Relaxed crystal structures

Li2ZnBr4 (Pnma), relaxed in r2SCAN+rVV10:
{"group": "Pnma", "cell": {"a": 13.65, "b": 8.38, "c": 6.537}, "sites": [["Li", "8d", 0.1629, -0.0026, 0.1312], ["Zn", "4c", 0.4166, 0.25, 0.1321], ["Br", "4c", 0.0846, 0.25, 0.2534], ["Br", "4c", 0.4172, 0.25, 0.7614], ["Br", "8d", 0.1603, 0.5069, 0.7452]]}

Cs2GeCl4 (Pnma), relaxed in r2SCAN+rVV10:
{"group": "Pnma", "cell": {"a": 10.56, "b": 17.017, "c": 5.277}, "sites": [["Cs", "8d", 0.374, 0.1078, 0.7451], ["Ge", "4c", 0.1264, 0.25, 0.2525], ["Cl", "4c", 0.3534, 0.25, 0.2432], ["Cl", "4c", 0.1222, 0.25, 0.7071], ["Cl", "8d", 0.1251, 0.0927, 0.2508]]}

Cs2GeCl2F2 (Pnma), relaxed in r2SCAN+rVV10:
{"group": "Pnma", "cell": {"a": 9.748, "b": 16.455, "c": 4.881}, "sites": [["Cs", "8d", 0.375, 0.1214, 0.7411], ["Ge", "4c", 0.1145, 0.25, 0.2284], ["F", "4c", 0.3025, 0.25, 0.1937], ["F", "4c", 0.1279, 0.25, 0.6051], ["Cl", "8d", 0.127, 0.0869, 0.251]]}

CsXeF5 (Pnma), relaxed in r2SCAN+rVV10:
{"group": "Pnma", "cell": {"a": 8.415, "b": 7.008, "c": 8.679}, "sites": [["Cs", "4c", 0.0999, 0.25, 0.1226], ["Xe", "4c", 0.1283, 0.25, 0.594], ["F", "4c", 0.9795, 0.25, 0.7811], ["F", "8d", 0.0842, 0.5275, 0.649], ["F", "8d", 0.2531, 0.4199, 0.4447]]}

RbXeF5 (Pnma), relaxed in r2SCAN+rVV10:
{"group": "Pnma", "cell": {"a": 8.115, "b": 6.733, "c": 8.549}, "sites": [["Rb", "4c", 0.0992, 0.25, 0.1262], ["Xe", "4c", 0.1341, 0.25, 0.5999], ["F", "4c", 0.9895, 0.25, 0.7968], ["F", "8d", 0.0859, 0.5389, 0.6537], ["F", "8d", 0.2613, 0.427, 0.4471]]}

Cs2(NO3)Cl (Pnma), relaxed in r2SCAN+rVV10:
{"group": "Pnma", "cell": {"a": 10.666, "b": 9.351, "c": 6.601}, "sites": [["Cs", "8d", 0.3663, -0.0307, 0.2395], ["Cl", "4c", 0.3844, 0.25, 0.9], ["N", "4c", 0.1458, 0.25, 0.259], ["O", "4c", 0.2221, 0.25, 0.4042], ["O", "8d", 0.1085, 0.3662, 0.1871]]}

Rb2SnCl2F2 (Pnma), relaxed in r2SCAN+rVV10:
{"group": "Pnma", "cell": {"a": 8.853, "b": 16.619, "c": 4.94}, "sites": [["Rb", "8d", 0.3735, 0.1139, 0.7467], ["Sn", "4c", 0.1102, 0.25, 0.1812], ["F", "4c", 0.3435, 0.25, 0.0893], ["F", "4c", 0.1748, 0.25, 0.5761], ["Cl", "8d", 0.1286, 0.0829, 0.2493]]}

Rb2SnBr2F2 (Pnma), relaxed in r2SCAN+rVV10:
{"group": "Pnma", "cell": {"a": 9.206, "b": 17.184, "c": 4.996}, "sites": [["Rb", "8d", 0.3721, 0.1207, 0.7465], ["Sn", "4c", 0.1121, 0.25, 0.1865], ["F", "4c", 0.3334, 0.25, 0.0971], ["F", "4c", 0.1693, 0.25, 0.581], ["Br", "8d", 0.1267, 0.08, 0.2496]]}

K2SnCl2F2 (Pnma), relaxed in r2SCAN+rVV10:
{"group": "Pnma", "cell": {"a": 8.595, "b": 16.381, "c": 4.764}, "sites": [["K", "8d", 0.3752, 0.1106, 0.75], ["Sn", "4c", 0.1252, 0.25, 0.1891], ["F", "4c", 0.4629, 0.25, -0.0019], ["F", "4c", 0.2875, 0.25, 0.5018], ["Cl", "8d", 0.1252, 0.0807, 0.2595]]}

Rb2SnCl2F2 (Pnma), relaxed in r2SCAN+rVV10:
{"group": "Pnma", "cell": {"a": 8.835, "b": 16.879, "c": 4.975}, "sites": [["Rb", "8d", 0.375, 0.1103, 0.7501], ["Sn", "4c", 0.1251, 0.25, 0.1975], ["F", "4c", 0.4666, 0.25, 0.0063], ["F", "4c", 0.2835, 0.25, 0.4939], ["Cl", "8d", 0.1252, 0.0846, 0.2579]]}

Cs2GeCl3F (Pnma), relaxed in r2SCAN:
{"group": "Pnma", "cell": {"a": 10.768, "b": 17.294, "c": 4.946}, "sites": [["Cs", "8d", 0.3778, 0.1082, 0.7524], ["Ge", "4c", 0.1144, 0.25, 0.2294], ["Cl", "4c", 0.3389, 0.25, 0.2562], ["F", "4c", 0.0974, 0.25, 0.5939], ["Cl", "8d", 0.1211, 0.0929, 0.2512]]}

Cs2(NO3)I (Pnma), relaxed in r2SCAN:
{"group": "Pnma", "cell": {"a": 12.305, "b": 9.761, "c": 6.309}, "sites": [["Cs", "8d", 0.1202, 0.003, 0.2064], ["N", "4c", 0.1132, 0.25, 0.7448], ["I", "4c", 0.3662, 0.25, 0.1685], ["O", "4c", 0.0454, 0.25, 0.8948], ["O", "8d", 0.1462, 0.1383, 0.672]]}

Cs2(NO3)Br (Pnma), relaxed in r2SCAN+rVV10:
{"group": "Pnma", "cell": {"a": 11.147, "b": 9.474, "c": 6.504}, "sites": [["Cs", "8d", 0.3654, -0.0198, 0.2536], ["Br", "4c", 0.3878, 0.25, 0.8728], ["N", "4c", 0.1433, 0.25, 0.2705], ["O", "4c", 0.2157, 0.25, 0.4189], ["O", "8d", 0.1081, 0.3649, 0.1971]]}

Rb2SnBr2F2 (Pnma), relaxed in r2SCAN+rVV10:
{"group": "Pnma", "cell": {"a": 9.081, "b": 17.45, "c": 5.114}, "sites": [["Rb", "8d", 0.3751, 0.1164, 0.75], ["Sn", "4c", 0.1251, 0.25, 0.2071], ["F", "4c", 0.4698, 0.25, 0.0064], ["F", "4c", 0.2804, 0.25, 0.4936], ["Br", "8d", 0.1251, 0.0817, 0.2571]]}

Rb2PbCl2F2 (Pnma), relaxed in r2SCAN+rVV10:
{"group": "Pnma", "cell": {"a": 9.298, "b": 16.837, "c": 4.732}, "sites": [["Rb", "8d", 0.3744, 0.1137, 0.7505], ["Pb", "4c", 0.1235, 0.25, 0.1899], ["F", "4c", 0.3736, 0.25, 0.1319], ["F", "4c", 0.1859, 0.25, 0.6461], ["Cl", "8d", 0.1271, 0.0801, 0.2486]]}

Cs2SnBr2F2 (Pnma), relaxed in r2SCAN:
{"group": "Pnma", "cell": {"a": 10.232, "b": 17.745, "c": 5.116}, "sites": [["Cs", "8d", 0.3729, 0.1231, 0.745], ["Sn", "4c", 0.1149, 0.25, 0.213], ["F", "4c", 0.3122, 0.25, 0.1484], ["F", "4c", 0.1523, 0.25, 0.606], ["Br", "8d", 0.1282, 0.0834, 0.2511]]}

Cs2SnBr2F2 (Pnma), relaxed in r2SCAN+rVV10:
{"group": "Pnma", "cell": {"a": 10.176, "b": 17.393, "c": 4.968}, "sites": [["Cs", "8d", 0.3734, 0.1255, 0.7434], ["Sn", "4c", 0.1113, 0.25, 0.2187], ["F", "4c", 0.3111, 0.25, 0.1707], ["F", "4c", 0.1443, 0.25, 0.6281], ["Br", "8d", 0.128, 0.081, 0.2521]]}

Rb2SnCl2F2 (Pnma), relaxed in r2SCAN+rVV10:
{"group": "Pnma", "cell": {"a": 6.6, "b": 16.75, "c": 6.811}, "sites": [["Rb", "8d", 0.7463, 0.1128, -0.0043], ["Sn", "4c", 0.2202, 0.25, 1.0018], ["F", "4c", 0.3478, 0.25, 0.2753], ["F", "4c", 0.5124, 0.25, 0.8975], ["Cl", "8d", 0.2542, 0.0828, 0.0115]]}

Cs2GeCl2F2 (Pnma), relaxed in r2SCAN+rVV10:
{"group": "Pnma", "cell": {"a": 9.458, "b": 17.168, "c": 5.1}, "sites": [["Cs", "8d", 0.3751, 0.1104, 0.7499], ["Ge", "4c", 0.1251, 0.25, 0.2232], ["F", "4c", 0.4873, 0.25, 0.0278], ["F", "4c", 0.2636, 0.25, 0.4709], ["Cl", "8d", 0.1251, 0.0917, 0.2533]]}

Cs2GeCl2F2 (Fmm2), relaxed in r2SCAN+rVV10:
{"group": "Fmm2", "cell": {"a": 6.989, "b": 16.424, "c": 6.826}, "sites": [["Cs", "8c", 0, 0.1279, 0], ["Ge", "4a", 0, 0, 0.4846], ["Cl", "8c", 0, 0.1636, 0.5041], ["F", "8d", 0.1873, 0, 0.6748]]}
